Relaxed point defects in BC18OF15 (P-1)

Each is one defect in a periodic cell, named by the atoms that it adds and removes. Nearby atoms may have rearranged, and its site needn't be the most stable one. Unless it was free, the lattice is the bulk crystal's, which may come from another functional.

O in place of one C atom (B4C71F60O5, charge +2), loosely relaxed in r2SCAN+rVV10:
140
Lattice="-6.2894 -8.403 0.0253 -6.4402 8.2975 0.1562 -3.0495 1.7008 -15.154" pbc="T T T"
F -4.82 0.659 -15.082
F -11.214 0.638 -14.998
F -11.531 -2.198 -14.49
F -5.054 3.429 -14.43
F -11.54 3.439 -14.263
F -9.08 -3.46 -14.237
F -9.246 4.832 -13.965
F -11.646 6.169 -13.895
C -7.137 2.506 -13.821
C -13.611 2.472 -13.735
C -10.699 -1.91 -13.511
C -5.898 3.027 -13.474
C -9.45 -2.532 -13.394
F -2.982 1.733 -13.402
C -12.404 3.028 -13.338
F -9.203 1.602 -13.185
C -9.421 5.88 -13.151
C -10.64 6.55 -13.097
C -14.521 2.068 -12.77
C -8.008 2.117 -12.819
C -11.036 -0.978 -12.56
F -12.123 -0.279 -12.552
C -8.58 -2.174 -12.359
C -4.369 -0.682 -12.383
F -5.549 -0.041 -12.361
F -7.387 -2.722 -12.251
F -7.219 5.616 -12.323
C -8.389 6.285 -12.321
C -5.549 3.151 -12.137
C -12.129 3.194 -11.986
F -4.353 3.697 -11.812
F -11.043 3.888 -11.621
O -10.236 -0.722 -11.543
C -7.704 2.264 -11.465
C -8.573 7.343 -11.454
C -9.042 -1.274 -11.434
C -14.271 2.157 -11.398
C -9.769 8.056 -11.41
C -6.444 2.773 -11.153
C -13.042 2.729 -11.042
O -3.49 0.803 -10.723
F -7.593 7.675 -10.595
B -8.896 -6.564 -10.485
O -10.049 1.681 -10.515
F -8.391 -0.898 -10.381
B -8.826 2.107 -10.412
F -8.673 -3.684 -10.021
F -6.083 2.938 -9.871
F -8.905 4.903 -9.857
F -12.717 2.881 -9.751
F -5.822 -2.614 -9.621
F -5.611 5.632 -9.469
F -5.971 0.09 -9.408
F -11.79 -0.074 -9.176
C -9.136 -5.838 -9.123
C -9.058 -4.456 -8.976
C -9.014 2.719 -8.952
C -9.194 4.102 -8.816
C -6.105 -2.059 -8.436
C -6.153 -0.677 -8.325
C -5.985 6.201 -8.313
C -12.215 -0.823 -8.152
F -3.332 0.527 -8.013
C -3.253 1.87 -8.007
F -9.265 0.583 -7.941
C -9.388 -3.785 -7.809
F -9.342 -2.44 -7.761
C -9.36 1.912 -7.846
C -9.571 4.679 -7.628
F -9.651 6.004 -7.493
F -6.276 -4.194 -7.412
C -6.332 -2.853 -7.32
F -6.438 4.082 -7.344
C -6.402 5.422 -7.24
C -6.385 -0.114 -7.078
F -6.433 1.231 -7.031
C -12.57 -0.24 -6.945
F -12.541 1.104 -6.898
C -3.565 2.504 -6.813
C -9.783 -4.516 -6.697
C -9.784 2.453 -6.65
C -9.881 3.839 -6.538
C -6.606 -2.242 -6.103
C -6.745 6.05 -6.049
C -6.611 -0.862 -5.923
C -6.679 7.427 -5.853
F -3.956 1.789 -5.757
F -10.12 -3.903 -5.559
F -10.136 1.672 -5.633
F -10.293 4.382 -5.402
F -3.127 -1.103 -5.184
F -6.852 -3.059 -5.06
F -9.458 -1.153 -5.134
F -7.126 5.249 -5.032
B -6.781 -0.197 -4.518
B -6.868 8.117 -4.466
F -8.101 -6.098 -4.411
O -5.864 0.799 -4.262
F -8.133 2.31 -4.311
O -12.243 0.718 -4.208
C -2.754 -1.078 -3.893
C -9.103 -1.117 -3.838
C -1.481 -0.611 -3.557
C -5.956 -6.53 -3.533
C -7.129 -5.778 -3.544
C -7.842 -0.636 -3.466
C -6.008 1.834 -3.414
C -7.173 2.598 -3.42
F -11.224 -2.05 -3.311
F -4.881 -1.983 -3.342
C -3.678 -1.516 -2.957
C -10.033 -1.563 -2.913
C -7.287 -4.697 -2.7
F -8.422 -3.987 -2.72
C -4.972 2.21 -2.553
C -7.341 3.655 -2.551
F -8.467 4.375 -2.582
F -10.213 1.47 -2.518
F -3.83 1.515 -2.545
C -11.353 2.168 -2.538
C -1.198 -0.607 -2.19
C -7.568 -0.625 -2.097
C -5.068 -5.043 -1.85
C -6.257 -4.323 -1.847
C -5.139 3.267 -1.673
C -6.327 3.991 -1.659
C -9.715 -1.535 -1.562
C -3.346 -1.498 -1.61
F -12.718 -0.313 -1.573
F -6.365 -0.228 -1.64
C -8.479 -1.06 -1.154
C -2.096 -1.038 -1.227
F -4.088 -4.71 -0.999
F -6.423 -3.282 -1.014
F -4.161 3.575 -0.812
F -6.51 5.006 -0.811
F -4.2 -1.933 -0.684
F -10.574 -1.989 -0.65
F -4.426 0.709 0.043
F -10.858 0.689 0.116

O in place of one C atom (B4C71F60O5, charge -2), loosely relaxed in r2SCAN+rVV10:
140
Lattice="-6.2894 -8.403 0.0253 -6.4402 8.2975 0.1562 -3.0495 1.7008 -15.154" pbc="T T T"
F -4.863 0.755 -15.072
F -11.323 0.664 -14.993
F -11.467 3.383 -14.403
F -5.197 3.554 -14.412
F -9.175 -3.479 -14.065
F -11.509 -2.045 -14.094
F -9.307 4.862 -13.906
F -11.69 6.23 -13.931
C -13.604 2.587 -13.812
C -7.266 2.608 -13.842
C -12.34 3.022 -13.452
C -6.04 3.127 -13.468
F -9.309 -6.407 -13.427
F -9.347 1.744 -13.311
C -9.353 -2.453 -13.217
C -10.535 -1.728 -13.225
C -9.487 5.942 -13.12
C -10.694 6.623 -13.114
C -8.148 2.185 -12.872
C -14.518 2.249 -12.833
C -4.415 -0.563 -12.463
F -5.59 0.097 -12.494
C -10.696 -0.655 -12.362
F -11.827 0.062 -12.408
F -7.211 -2.826 -12.291
C -8.347 -2.117 -12.329
F -7.29 5.705 -12.307
C -8.45 6.382 -12.316
C -12.018 3.092 -12.106
C -5.718 3.226 -12.123
F -4.55 3.779 -11.759
F -10.793 3.533 -11.732
C -7.811 -5.989 -11.618
C -8.518 -1.045 -11.476
C -9.671 -0.273 -11.501
C -7.871 2.248 -11.509
C -8.622 7.498 -11.517
C -9.818 8.217 -11.508
C -6.625 2.787 -11.171
C -12.952 2.735 -11.149
O -3.554 1.004 -10.906
O -9.81 0.784 -10.673
F -7.625 7.903 -10.721
F -7.548 -0.734 -10.601
B -8.867 -6.423 -10.543
B -8.917 1.802 -10.443
F -12.536 2.808 -9.87
F -6.263 2.885 -9.888
F -8.871 4.671 -9.934
F -8.151 -3.724 -9.594
F -6.375 5.801 -9.59
F -5.423 -2.5 -9.512
F -11.859 0.043 -9.193
F -5.618 0.2 -9.248
C -8.973 -5.899 -9.13
C -9.115 2.482 -9.059
C -9.129 3.863 -8.886
C -8.65 -4.633 -8.733
F -10.701 -2.519 -8.669
C -12.071 -2.171 -8.341
C -5.828 -1.971 -8.348
C -5.909 -0.593 -8.211
F -3.045 0.32 -8.22
C -12.21 -0.745 -8.14
C -3.176 1.695 -8.055
F -9.358 0.375 -7.983
C -9.431 1.719 -7.935
C -9.455 4.466 -7.685
O -8.757 -4.117 -7.552
F -9.503 5.803 -7.578
F -6.054 -4.135 -7.428
F -6.315 4.131 -7.358
C -6.152 -2.803 -7.286
C -6.321 5.489 -7.245
C -12.607 -0.189 -6.97
C -6.293 -0.064 -6.995
F -12.641 1.174 -6.923
F -6.422 1.274 -6.915
C -3.373 2.21 -6.835
C -9.789 2.283 -6.726
C -9.796 3.665 -6.605
C -9.212 -4.9 -6.419
C -6.546 -2.236 -6.085
C -6.79 6.091 -6.121
C -6.6 -0.86 -5.892
C -6.771 7.481 -5.874
F -10.182 -4.07 -5.789
F -3.782 1.398 -5.809
F -10.146 1.512 -5.691
F -10.183 4.226 -5.452
F -3.201 -1.279 -5.162
F -6.844 -3.069 -5.067
F -9.495 -1.226 -5.137
F -7.247 5.258 -5.132
B -6.835 -0.2 -4.5
B -6.956 8.095 -4.515
F -8.196 2.338 -4.334
O -12.374 0.758 -4.177
O -5.939 0.808 -4.231
F -8.36 -6.272 -4.067
C -2.807 -1.163 -3.883
C -9.166 -1.154 -3.841
C -6.101 -6.522 -3.477
C -7.916 -0.649 -3.463
C -7.313 -5.848 -3.353
C -6.099 1.852 -3.388
C -7.247 2.63 -3.43
C -7.967 7.601 -3.412
F -11.277 -2.113 -3.302
F -4.951 -1.998 -3.282
C -10.102 -1.591 -2.914
C -3.736 -1.527 -2.92
F -10.294 1.581 -2.593
C -7.431 3.695 -2.571
F -8.558 4.417 -2.63
C -7.451 -4.751 -2.524
F -8.616 -4.079 -2.48
C -11.475 2.229 -2.544
C -5.097 2.215 -2.495
F -3.98 1.48 -2.428
C -1.25 -0.641 -2.205
C -7.664 -0.623 -2.093
C -5.177 -4.999 -1.832
C -6.385 -4.323 -1.755
C -6.442 4.018 -1.659
C -9.805 -1.527 -1.56
C -3.41 -1.447 -1.577
F -6.459 -0.223 -1.63
C -5.266 3.283 -1.627
F -6.465 8.045 -1.621
C -2.152 -0.997 -1.221
C -8.576 -1.044 -1.148
F -4.154 -4.63 -1.038
F -6.53 -3.261 -0.939
F -6.633 5.041 -0.809
F -4.313 3.583 -0.729
F -10.671 -1.972 -0.646
F -4.276 -1.825 -0.626
F -10.892 0.843 0.038
F -4.55 0.852 0.015

O in place of one C atom (B4C71F60O5, charge +1, atomic moments summing to 0.8 μB), loosely relaxed in r2SCAN+rVV10:
140
Lattice="-6.2894 -8.403 0.0253 -6.4402 8.2975 0.1562 -3.0495 1.7008 -15.154" pbc="T T T"
F -4.811 0.653 -15.084
F -11.207 0.627 -14.995
F -11.534 -2.224 -14.511
F -5.059 3.419 -14.428
F -11.545 3.438 -14.262
F -9.077 -3.469 -14.249
F -9.245 4.83 -13.952
F -11.653 6.167 -13.886
C -7.144 2.512 -13.819
C -13.623 2.478 -13.735
C -10.708 -1.934 -13.529
C -5.905 3.028 -13.47
C -9.453 -2.542 -13.407
F -2.996 1.732 -13.405
C -12.415 3.032 -13.339
F -9.211 1.622 -13.178
C -9.426 5.877 -13.137
C -10.643 6.546 -13.089
C -14.533 2.072 -12.775
C -8.015 2.137 -12.813
C -11.057 -1.017 -12.57
F -12.149 -0.325 -12.559
C -8.585 -2.179 -12.372
C -4.375 -0.682 -12.379
F -5.558 -0.041 -12.363
F -7.384 -2.709 -12.267
F -7.221 5.615 -12.307
C -8.396 6.281 -12.307
C -5.56 3.159 -12.133
C -12.138 3.196 -11.988
F -4.359 3.702 -11.814
F -11.033 3.866 -11.622
O -10.263 -0.765 -11.545
C -7.722 2.294 -11.458
C -9.059 -1.294 -11.439
C -14.281 2.163 -11.403
C -8.579 7.343 -11.441
C -9.774 8.051 -11.408
C -13.051 2.733 -11.05
C -6.458 2.793 -11.146
O -3.498 0.801 -10.72
O -10.017 1.595 -10.623
F -7.593 7.674 -10.585
B -8.904 -6.565 -10.492
F -8.413 -0.916 -10.384
B -8.845 2.131 -10.398
F -8.706 -3.674 -10.035
F -6.084 2.958 -9.869
F -12.725 2.877 -9.756
F -8.843 4.926 -9.805
F -5.829 -2.629 -9.621
F -5.597 5.659 -9.478
F -5.966 0.073 -9.4
F -11.791 -0.051 -9.186
C -9.131 -5.832 -9.133
C -9.072 -4.451 -8.98
C -9.005 2.733 -8.942
C -9.14 4.109 -8.772
C -6.102 -2.074 -8.43
C -6.145 -0.694 -8.31
C -5.974 6.223 -8.317
C -12.212 -0.801 -8.157
F -3.28 0.527 -8.018
F -9.285 0.594 -7.956
C -3.227 1.873 -8.011
C -9.361 1.932 -7.854
C -9.396 -3.783 -7.813
F -9.365 -2.437 -7.761
C -9.539 4.676 -7.58
F -6.292 -4.212 -7.415
F -6.414 4.098 -7.353
F -9.617 6.007 -7.45
C -6.332 -2.87 -7.315
C -6.385 5.439 -7.246
C -6.372 -0.125 -7.068
C -12.571 -0.224 -6.952
F -6.418 1.223 -7.019
F -12.553 1.122 -6.904
C -3.541 2.496 -6.815
C -9.774 -4.524 -6.701
C -9.784 2.463 -6.65
C -9.868 3.844 -6.507
C -6.6 -2.261 -6.1
C -6.733 6.063 -6.057
C -6.599 -0.881 -5.919
C -6.676 7.44 -5.86
F -3.923 1.779 -5.757
F -10.11 -3.913 -5.56
F -10.147 1.666 -5.644
F -10.286 4.372 -5.357
F -3.125 -1.088 -5.194
F -6.85 -3.076 -5.053
F -9.452 -1.147 -5.13
F -7.116 5.259 -5.042
B -6.768 -0.199 -4.52
B -6.866 8.123 -4.468
F -8.095 -6.088 -4.407
O -5.865 0.807 -4.288
F -8.141 2.309 -4.316
O -12.242 0.724 -4.222
C -2.752 -1.068 -3.902
C -9.096 -1.114 -3.833
C -1.478 -0.608 -3.559
C -5.954 -6.529 -3.533
C -7.122 -5.774 -3.536
C -7.834 -0.639 -3.466
F -4.877 -1.975 -3.352
C -6.015 1.839 -3.421
C -7.178 2.598 -3.424
F -11.218 -2.045 -3.307
C -3.673 -1.507 -2.968
C -10.027 -1.559 -2.908
C -7.29 -4.693 -2.693
F -8.428 -3.985 -2.718
C -4.991 2.218 -2.558
C -7.357 3.657 -2.556
F -8.491 4.371 -2.597
F -10.213 1.474 -2.513
F -3.839 1.53 -2.54
C -11.359 2.17 -2.537
C -1.189 -0.608 -2.193
C -7.56 -0.631 -2.097
C -5.07 -5.041 -1.846
C -6.26 -4.326 -1.844
C -5.162 3.275 -1.676
C -6.35 3.993 -1.667
C -9.712 -1.534 -1.557
C -3.335 -1.491 -1.623
F -12.702 -0.326 -1.574
F -6.353 -0.245 -1.638
C -8.473 -1.063 -1.155
C -2.087 -1.037 -1.234
F -4.089 -4.713 -0.989
F -6.424 -3.283 -1.003
F -4.182 3.58 -0.809
F -6.536 5.008 -0.808
F -4.19 -1.93 -0.697
F -10.571 -1.988 -0.643
F -4.437 0.707 0.047
F -10.867 0.698 0.114

O in place of one C atom (B4C71F60O5, charge -1, atomic moments summing to 0.6 μB), loosely relaxed in r2SCAN+rVV10:
140
Lattice="-6.2894 -8.403 0.0253 -6.4402 8.2975 0.1562 -3.0495 1.7008 -15.154" pbc="T T T"
F -4.855 0.75 -15.08
F -11.334 0.688 -14.988
F -11.489 3.397 -14.38
F -5.156 3.539 -14.366
F -9.175 -3.488 -14.058
F -11.52 -2.061 -14.071
F -9.319 4.861 -13.93
F -11.693 6.23 -13.937
C -13.613 2.582 -13.812
C -7.242 2.613 -13.821
F -9.305 -6.444 -13.425
C -12.355 3.022 -13.436
C -6.012 3.118 -13.433
F -9.339 1.76 -13.31
C -9.353 -2.46 -13.213
C -10.538 -1.737 -13.217
C -9.486 5.935 -13.14
C -10.693 6.619 -13.129
C -8.139 2.191 -12.863
C -14.521 2.225 -12.836
C -4.409 -0.57 -12.466
F -5.582 0.087 -12.476
C -10.691 -0.661 -12.356
F -11.827 0.05 -12.393
F -7.212 -2.84 -12.28
C -8.345 -2.122 -12.328
F -7.294 5.674 -12.319
C -8.446 6.359 -12.331
C -12.026 3.09 -12.091
C -5.696 3.199 -12.085
F -10.817 3.555 -11.714
F -4.511 3.718 -11.71
C -8.51 -1.047 -11.476
C -9.664 -0.276 -11.5
C -7.865 2.243 -11.496
C -14.242 2.271 -11.468
C -8.607 7.47 -11.523
C -9.801 8.185 -11.517
C -12.957 2.716 -11.138
C -6.616 2.766 -11.144
O -3.507 0.955 -10.86
O -9.806 0.775 -10.665
F -7.62 7.867 -10.71
B -8.85 -6.471 -10.553
F -7.541 -0.749 -10.594
B -8.917 1.798 -10.434
F -12.564 2.805 -9.855
F -6.257 2.851 -9.855
F -8.875 4.669 -9.932
F -8.27 -3.708 -9.59
F -6.335 5.783 -9.588
F -5.466 -2.533 -9.521
F -11.892 0.06 -9.21
F -5.594 0.177 -9.245
C -8.961 -5.922 -9.116
C -9.124 2.483 -9.053
C -9.131 3.865 -8.88
C -8.712 -4.642 -8.759
F -10.659 -2.474 -8.687
C -12.037 -2.164 -8.35
C -5.858 -1.995 -8.36
C -12.213 -0.737 -8.155
C -5.915 -0.617 -8.217
F -2.998 0.3 -8.176
C -3.147 1.642 -8.069
F -9.375 0.387 -7.968
C -9.444 1.732 -7.923
C -9.454 4.472 -7.679
O -8.882 -4.097 -7.55
F -9.495 5.811 -7.574
F -6.14 -4.149 -7.429
C -6.201 -2.811 -7.291
F -6.15 4.138 -7.324
C -6.239 5.5 -7.227
C -12.618 -0.194 -6.982
C -6.295 -0.081 -7
F -12.698 1.17 -6.942
F -6.392 1.261 -6.931
C -3.419 2.195 -6.828
C -9.802 2.298 -6.714
C -9.454 -4.886 -6.588
C -9.802 3.68 -6.592
C -6.585 -2.236 -6.093
C -6.727 6.089 -6.103
C -6.615 -0.86 -5.888
C -6.757 7.482 -5.872
F -3.911 1.444 -5.831
F -10.16 1.532 -5.678
F -9.928 -4.156 -5.585
F -10.184 4.246 -5.439
F -3.208 -1.219 -5.175
F -6.91 -3.078 -5.086
F -9.467 -1.263 -5.138
F -7.139 5.25 -5.103
B -6.836 -0.198 -4.493
B -6.955 8.115 -4.524
F -8.212 2.327 -4.312
F -8.317 -6.096 -4.249
O -12.393 0.799 -4.222
O -5.944 0.817 -4.239
C -2.808 -1.127 -3.894
C -9.15 -1.164 -3.837
C -1.529 -0.662 -3.571
C -6.115 -6.49 -3.512
C -7.905 -0.651 -3.454
C -7.302 -5.77 -3.432
C -6.102 1.857 -3.387
C -7.26 2.623 -3.414
F -11.259 -2.13 -3.317
F -4.948 -1.979 -3.301
C -10.094 -1.592 -2.918
C -3.733 -1.51 -2.935
C -7.449 -4.702 -2.566
F -10.332 1.556 -2.578
C -7.438 3.689 -2.555
F -8.567 4.407 -2.611
F -8.605 -4.017 -2.546
F -3.945 1.532 -2.479
C -11.499 2.225 -2.543
C -5.086 2.235 -2.514
C -1.245 -0.616 -2.208
C -7.658 -0.611 -2.081
C -5.194 -5.009 -1.822
C -6.396 -4.317 -1.756
C -6.442 4.024 -1.655
C -9.803 -1.519 -1.564
C -3.4 -1.443 -1.592
F -12.75 -0.333 -1.597
F -6.461 -0.2 -1.612
C -5.258 3.3 -1.641
C -2.145 -0.99 -1.227
C -8.578 -1.031 -1.143
F -4.177 -4.663 -1.013
F -6.541 -3.275 -0.918
F -4.293 3.609 -0.76
F -6.631 5.046 -0.806
F -10.674 -1.962 -0.656
F -4.264 -1.834 -0.648
F -10.894 0.839 0.041
F -4.512 0.864 0.031

F in place of one B atom (B3C72F61O4, charge +2), loosely relaxed in r2SCAN+rVV10:
140
Lattice="-6.2894 -8.403 0.0253 -6.4402 8.2975 0.1562 -3.0495 1.7008 -15.154" pbc="T T T"
F -4.816 0.8 -15.087
F -7.472 2.602 -15.068
F -11.263 0.745 -14.878
F -13.944 2.558 -14.873
F -11.684 6.044 -14.532
F -11.449 3.408 -14.281
F -5.058 3.485 -14.239
F -9.272 4.834 -14.226
F -9.223 -3.421 -14.114
F -11.615 -2.052 -14.023
C -7.183 2.608 -13.758
C -13.551 2.632 -13.606
C -10.877 6.423 -13.549
C -9.604 5.818 -13.422
C -9.399 -2.395 -13.27
F -9.313 1.801 -13.29
C -12.27 3.067 -13.296
C -5.945 3.071 -13.336
C -10.608 -1.711 -13.21
F -9.208 -6.461 -13.044
F -5.945 -0.275 -12.916
C -4.784 -0.889 -12.828
C -8.108 2.191 -12.82
C -14.434 2.279 -12.594
F -7.209 -2.731 -12.442
C -8.361 -2.029 -12.431
F -7.502 5.576 -12.381
C -8.667 6.21 -12.434
C -10.755 -0.657 -12.319
F -11.924 0.009 -12.28
C -5.659 3.121 -11.978
C -11.853 3.176 -11.974
C -3.866 -0.412 -11.785
F -10.637 3.656 -11.686
F -4.469 3.605 -11.559
C -9.007 7.198 -11.564
C -8.522 -0.982 -11.545
C -9.704 -0.251 -11.497
C -7.863 2.212 -11.444
C -13.963 2.394 -11.298
O -4.146 0.542 -11.06
C -6.608 2.697 -11.063
C -12.699 2.806 -10.937
F -7.529 -0.688 -10.689
O -9.852 0.782 -10.635
F -8.165 7.591 -10.623
F -8.405 -6.419 -10.4
B -8.939 1.789 -10.394
F -8.559 -3.591 -10.087
F -8.754 4.678 -9.911
F -6.276 2.763 -9.762
F -12.326 2.862 -9.666
F -5.623 -2.611 -9.461
F -5.818 5.626 -9.519
F -12.219 -0.057 -9.307
C -8.857 -5.748 -9.153
F -5.658 0.109 -9.17
C -8.931 -4.376 -9.077
C -9.16 2.505 -9.026
C -9.114 3.89 -8.87
C -5.966 -2.06 -8.286
F -2.813 0.459 -8.319
C -6.122 6.203 -8.349
C -12.443 -0.816 -8.221
C -2.923 1.773 -8.179
C -5.971 -0.679 -8.141
C -9.385 -3.841 -7.876
F -9.57 0.44 -7.913
C -9.535 1.787 -7.889
F -9.453 -2.515 -7.743
C -9.459 4.538 -7.694
F -9.453 5.882 -7.624
F -6.319 -4.203 -7.332
F -6.347 4.087 -7.308
C -6.31 -2.861 -7.207
C -6.386 5.428 -7.226
C -12.701 -0.229 -6.994
F -12.745 1.122 -6.972
C -3.393 2.338 -6.997
C -6.294 -0.118 -6.918
F -6.328 1.227 -6.865
C -9.755 -4.682 -6.83
C -9.857 2.393 -6.685
C -9.826 3.778 -6.589
C -6.636 -2.262 -5.998
F -3.765 1.538 -6.005
C -6.679 6.052 -6.022
C -6.675 7.437 -5.864
C -6.61 -0.884 -5.8
F -10.193 -4.159 -5.688
F -10.219 1.655 -5.632
F -10.174 4.375 -5.444
F -3.118 -1.144 -5.195
F -6.962 -3.084 -4.983
F -9.44 -1.21 -5.015
F -6.952 5.252 -4.971
F -8.151 -6.063 -4.453
B -6.874 8.134 -4.481
B -6.788 -0.206 -4.409
O -12.287 0.766 -4.223
O -5.86 0.798 -4.179
F -8.166 2.26 -4.22
C -2.752 -1.074 -3.904
C -9.104 -1.114 -3.716
C -7.2 -5.752 -3.556
C -1.483 -0.592 -3.567
C -6.023 -6.494 -3.538
C -7.845 -0.623 -3.351
C -6.005 1.857 -3.367
C -7.194 2.597 -3.365
F -4.88 -1.965 -3.33
F -11.237 -2.011 -3.192
C -3.679 -1.481 -2.957
F -8.531 -3.982 -2.759
C -10.049 -1.518 -2.789
C -7.393 -4.684 -2.703
C -4.948 2.283 -2.556
F -10.301 1.516 -2.469
F -3.798 1.601 -2.549
C -11.447 2.206 -2.516
C -7.362 3.684 -2.533
F -8.501 4.382 -2.55
C -1.205 -0.542 -2.201
C -7.589 -0.572 -1.979
C -5.185 -5.018 -1.815
C -6.382 -4.315 -1.826
C -5.102 3.375 -1.721
C -6.312 4.072 -1.709
C -3.354 -1.417 -1.609
F -12.727 -0.237 -1.579
F -6.387 -0.166 -1.524
C -9.749 -1.448 -1.435
C -2.107 -0.942 -1.234
F -4.214 -4.677 -0.96
F -6.562 -3.275 -1.004
C -8.51 -0.978 -1.033
F -4.12 3.74 -0.891
F -6.47 5.122 -0.894
F -4.213 -1.829 -0.677
F -10.624 -1.843 -0.509

F in place of one B atom (B3C72F61O4, charge -2), loosely relaxed in r2SCAN+rVV10:
140
Lattice="-6.2894 -8.403 0.0253 -6.4402 8.2975 0.1562 -3.0495 1.7008 -15.154" pbc="T T T"
F -11.153 0.415 -14.847
F -11.524 5.877 -14.678
F -11.148 3.237 -14.537
F -5.034 3.394 -14.289
F -8.995 4.82 -14.223
F -9.092 -3.597 -13.975
C -13.315 2.538 -13.952
F -11.487 -2.264 -13.893
C -7.127 2.474 -13.778
F -9.02 -6.543 -13.551
C -12.046 2.948 -13.582
C -10.77 6.324 -13.635
C -5.913 2.994 -13.362
C -9.503 5.801 -13.423
F -9.221 1.578 -13.311
F -6.064 -0.49 -13.245
C -9.277 -2.573 -13.123
C -10.486 -1.895 -13.077
C -4.812 -0.969 -12.984
C -14.245 2.158 -13.005
C -8.04 2.046 -12.843
C -8.755 6.301 -12.369
F -7.104 -2.885 -12.275
C -8.249 -2.19 -12.281
C -10.648 -0.815 -12.224
F -11.811 -0.146 -12.223
C -11.725 3.023 -12.236
F -7.523 5.775 -12.133
C -5.623 3.087 -12.012
C -4.073 -0.352 -11.928
F -10.51 3.457 -11.844
C -13.901 2.21 -11.661
F -4.452 3.6 -11.618
C -9.25 7.297 -11.551
C -7.808 2.129 -11.47
C -8.411 -1.105 -11.44
C -9.597 -0.381 -11.42
O -4.51 0.645 -11.289
C -12.648 2.66 -11.267
C -6.57 2.657 -11.096
F -8.351 -6.458 -10.919
F -7.419 -0.75 -10.615
O -9.756 0.687 -10.595
F -8.49 7.654 -10.48
B -8.885 1.737 -10.42
F -8.745 4.649 -10.05
F -12.303 2.744 -9.975
F -6.256 2.75 -9.795
F -5.943 5.643 -9.608
F -8.595 -3.236 -9.529
F -5.584 -2.717 -9.38
F -12.199 -0.057 -9.429
F -5.506 -0.011 -9.067
C -9.159 2.522 -9.09
C -9.133 3.912 -8.998
C -8.959 -5.379 -8.508
C -9.074 -4.035 -8.466
C -6.239 6.24 -8.452
C -12.498 -0.778 -8.344
C -5.958 -2.165 -8.223
C -5.911 -0.785 -8.07
F -9.575 0.513 -7.89
C -9.544 1.857 -7.928
C -9.499 4.606 -7.855
F -9.496 5.951 -7.834
C -3.163 2.349 -7.468
C -9.596 -3.323 -7.403
F -9.671 -1.953 -7.36
F -3.078 0.955 -7.393
F -6.578 4.143 -7.387
F -6.327 -4.304 -7.272
C -6.548 5.486 -7.328
C -6.352 -2.967 -7.16
C -12.731 -0.171 -7.123
F -12.661 1.171 -7.092
C -6.269 -0.235 -6.855
F -6.272 1.11 -6.774
C -9.883 2.512 -6.76
C -9.861 3.895 -6.722
C -3.739 2.964 -6.377
C -10.067 -4.056 -6.323
C -6.827 6.136 -6.141
C -6.705 -2.372 -5.963
C -6.756 7.518 -5.988
C -6.651 -0.999 -5.753
F -10.259 1.824 -5.675
F -10.214 4.527 -5.591
F -3.156 -1.103 -5.296
F -4.266 2.293 -5.307
F -10.608 -3.438 -5.23
F -7.154 5.357 -5.081
F -7.051 -3.191 -4.939
F -9.561 -0.947 -4.911
B -6.927 8.221 -4.612
F -8.188 -6.011 -4.386
B -6.797 -0.332 -4.363
O -12.321 0.84 -4.363
F -8.107 2.095 -4.315
O -5.832 0.615 -4.101
C -2.766 -1.053 -4.012
C -1.515 -0.522 -3.678
C -6.015 -6.455 -3.622
C -9.16 -1.071 -3.638
C -7.194 -5.731 -3.533
F -4.82 -2.104 -3.43
C -7.166 2.461 -3.423
C -7.856 -0.721 -3.292
C -6.008 1.701 -3.317
F -11.328 -1.857 -3.095
C -3.645 -1.545 -3.065
F -8.474 4.318 -2.795
C -10.089 -1.501 -2.708
F -10.246 1.53 -2.688
C -7.337 3.611 -2.679
C -7.352 -4.709 -2.617
F -8.487 -3.997 -2.602
C -11.403 2.209 -2.634
C -4.986 2.169 -2.501
F -3.82 1.506 -2.441
C -1.227 -0.493 -2.313
C -5.112 -5.077 -1.855
C -7.542 -0.79 -1.936
C -6.313 -4.389 -1.761
C -5.144 3.328 -1.761
C -6.328 4.049 -1.84
C -3.306 -1.505 -1.721
F -12.766 -0.141 -1.683
F -6.302 -0.48 -1.507
C -9.734 -1.56 -1.368
C -2.09 -0.962 -1.343
F -6.497 5.162 -1.117
F -4.104 -4.778 -1.028
C -8.45 -1.206 -0.984
F -4.155 3.739 -0.956
F -6.466 -3.403 -0.864
F -4.133 -2 -0.804
F -10.606 -1.94 -0.436
F -1.732 -0.926 -0.058
F -10.606 0.803 -0.103
F -4.356 0.711 0.058
